Relaxed surfaces of CdIn4As4Se (R3m)

Miller indices refer to the conventional cell with roughly a = 4.3 Å, c = 53.0 Å. A slab's termination, or an adsorbate's site, needn't be the most stable one. Unless it was free, the lattice is the bulk crystal's, which may come from another functional.

A (11-20) slab (20 As, 5 Cd, 20 In and 5 Se atoms), relaxed in r2SCAN:
50
Lattice="7.4799 0 0 2.4933 17.7011 0 0 0 23.0171" pbc="T T F"
As 7.55 2.707 6.922
As 5.054 6.185 6.947
As 2.575 9.708 6.941
As 7.582 13.231 6.929
Se 4.935 16.618 7.054
Cd 0.192 0.243 7.646
In 5.252 3.663 7.674
In 2.762 7.187 7.67
In 7.761 10.704 7.666
In 5.285 14.156 7.682
As 3.616 2.508 9.347
In 1.116 3.391 9.258
In 6.112 6.912 9.273
In 3.622 10.439 9.271
In 8.604 13.979 9.263
Cd 6.117 17.596 9.253
As 1.136 6.06 9.362
As 6.127 9.583 9.359
As 3.621 13.105 9.369
Se 8.623 16.613 9.357
As 7.412 2.57 11.509
In 4.883 3.384 11.509
As 4.915 6.072 11.509
In 2.405 6.935 11.509
As 2.43 9.613 11.509
In 7.396 10.468 11.509
As 7.423 13.15 11.509
In 4.903 13.972 11.509
Se 4.907 16.614 11.509
Cd 9.878 17.656 11.509
As 3.621 13.105 13.648
As 3.616 2.508 13.67
As 1.136 6.06 13.655
In 6.112 6.912 13.744
As 6.127 9.583 13.658
In 3.622 10.439 13.746
Se 8.623 16.613 13.66
In 1.116 3.391 13.759
In 8.604 13.979 13.754
Cd 6.117 17.596 13.764
In 5.252 3.663 15.343
In 2.762 7.187 15.347
In 5.285 14.156 15.335
Cd 0.192 0.243 15.371
In 7.761 10.704 15.351
Se 4.935 16.618 15.963
As 7.55 2.707 16.095
As 5.054 6.185 16.07
As 2.575 9.708 16.076
As 7.582 13.231 16.088

A (0 1 -1 20) slab (20 As, 5 Cd, 20 In and 5 Se atoms), relaxed in r2SCAN with the first 10 atoms held:
50
Lattice="4.3185 0 0 0 30.5776 0 0 0 23.1571" pbc="T T F"
In 2.159 9.228 11.541
Se 0 13.8 11.52
As 0 1.608 11.575
In 2.159 3.127 11.561
As 0 7.719 11.568
Cd 2.159 15.412 11.637
As 0 19.968 11.593
In 2.159 21.485 11.578
As 0 26.076 11.583
In 2.159 27.594 11.568
As 0 1.448 7.015
As 0 7.553 6.994
As 0 13.697 7.03
Se 0 19.768 6.976
As 0 25.875 7.043
In 2.159 2.718 7.718
In 2.159 8.833 7.707
Cd 2.159 21.077 7.673
In 2.159 27.143 7.735
In 2.159 14.967 7.778
In 0 0.105 9.331
In 0 6.23 9.306
In 0 12.338 9.3
Cd 0 18.634 9.335
As 2.159 4.713 9.427
As 2.159 10.809 9.426
Se 2.159 16.934 9.413
As 2.159 23.007 9.414
In 0 24.523 9.365
As 2.159 29.165 9.418
Se 2.159 10.828 13.646
As 2.159 4.668 13.745
In 0 6.158 13.723
As 2.159 16.95 13.738
As 2.159 23.069 13.733
As 2.159 29.172 13.72
In 0 0.109 13.811
In 0 18.489 13.816
In 0 24.593 13.827
Cd 0 12.514 13.93
Cd 2.159 8.859 15.317
In 2.159 21.081 15.431
In 2.159 27.191 15.442
In 2.159 2.682 15.466
In 2.159 14.998 15.461
Se 0 7.566 15.975
As 0 19.795 16.144
As 0 1.415 16.156
As 0 13.724 16.227
As 0 25.922 16.153

A (11-23) slab (20 As, 5 Cd, 20 In and 5 Se atoms), relaxed in r2SCAN with the first 20 atoms held:
50
Lattice="7.4799 0 0 -1.2467 17.8323 0 0 0 24.9938" pbc="T T F"
As 1.247 5.301 10.519
In 6.233 6.162 10.624
As 6.233 8.805 10.946
In 3.74 9.667 11.051
As 3.74 12.311 11.374
In 1.247 13.156 11.477
Se 1.247 15.767 11.795
Cd 6.233 16.788 11.92
As 0 1.538 12.235
In 4.987 2.397 12.34
As 4.987 5.04 12.662
In 2.493 5.9 12.767
As 2.493 8.543 13.089
In 0 9.405 13.195
As 0 12.049 13.517
In 4.987 12.895 13.62
Se 4.987 15.505 13.939
Cd 2.493 16.526 14.063
As 3.74 1.276 14.378
In 1.247 2.136 14.483
Se 1.413 16.259 7.4
As 0.204 2.253 7.702
In 2.165 13.852 8.056
Cd -0.825 17.553 8.109
As 5.216 5.707 8.191
In 5.381 3.107 8.572
As 2.776 9.202 8.578
In 2.914 6.597 8.996
As 0 12.571 9.097
In 4.888 13.435 9.263
In 0.448 9.96 9.363
Se 5.052 16.048 9.633
Cd 2.532 17.051 9.697
As 3.722 1.786 10.095
In 1.211 2.651 10.123
As 1.223 4.795 14.787
In 6.19 5.597 14.972
As 6.093 8.219 15.095
In 3.701 9.346 15.367
Cd -1.019 16.758 15.802
In 0.429 13.004 15.928
As 4.195 11.89 15.975
In 5.308 2.323 16.196
Se 1.249 15.393 16.214
In 2.762 5.909 16.591
As 0.15 1.296 16.763
In 0.126 9.38 16.856
As 5.043 4.74 17.205
As 6.227 11.661 17.439
As 2.457 8.36 17.542

A (11-26) slab (20 As, 5 Cd, 20 In and 5 Se atoms), relaxed in r2SCAN with the first 19 atoms held:
50
Lattice="7.4799 0 0 2.4933 18.2203 0 0 0 24.6668" pbc="T T F"
As 2.493 7.338 10.346
In 7.48 8.182 10.552
As 6.233 18.19 10.771
In 1.247 0.811 10.977
As 7.48 10.769 11.184
In 4.987 11.597 11.385
As 1.247 3.397 11.608
In 6.233 4.239 11.813
Se 4.987 14.152 12.009
Cd 2.493 15.151 12.253
As 6.233 6.826 12.444
In 3.74 7.67 12.65
As 2.493 17.678 12.869
In 4.987 0.299 13.074
As 3.74 10.257 13.281
In 8.727 11.085 13.483
As 4.987 2.885 13.705
In 2.493 3.727 13.911
Se 8.727 13.64 14.107
As 1.33 4.23 7.252
Se 5.183 15.154 7.719
In 5.903 12.662 8.043
In 6.751 5.396 8.113
As 6.506 8.029 8.058
As 0.32 0.724 8.463
Cd 2.956 16.358 8.575
In 4.184 8.68 8.928
As 3.743 11.301 8.973
In 8.617 12.118 9.157
In 5.468 1.378 9.351
As 4.962 3.965 9.487
In 2.38 4.697 9.552
Se 8.815 14.687 9.91
Cd 6.317 15.678 10.065
As 2.359 6.293 14.418
Cd 6.161 14.461 14.363
In 7.434 7.364 14.786
As 5.93 17.126 14.798
In 1.003 0.204 15.233
In 6.529 3.842 15.628
As 7.923 9.816 15.708
In 4.216 10.832 15.787
Cd 2.842 14.601 16.03
As 1.354 2.659 16.091
In 3.848 7.231 16.307
Se 5.029 13.198 16.439
In 7.856 17.067 16.387
As 6.192 6.155 16.854
As 2.463 9.426 17.164
As 2.652 16.859 17.336
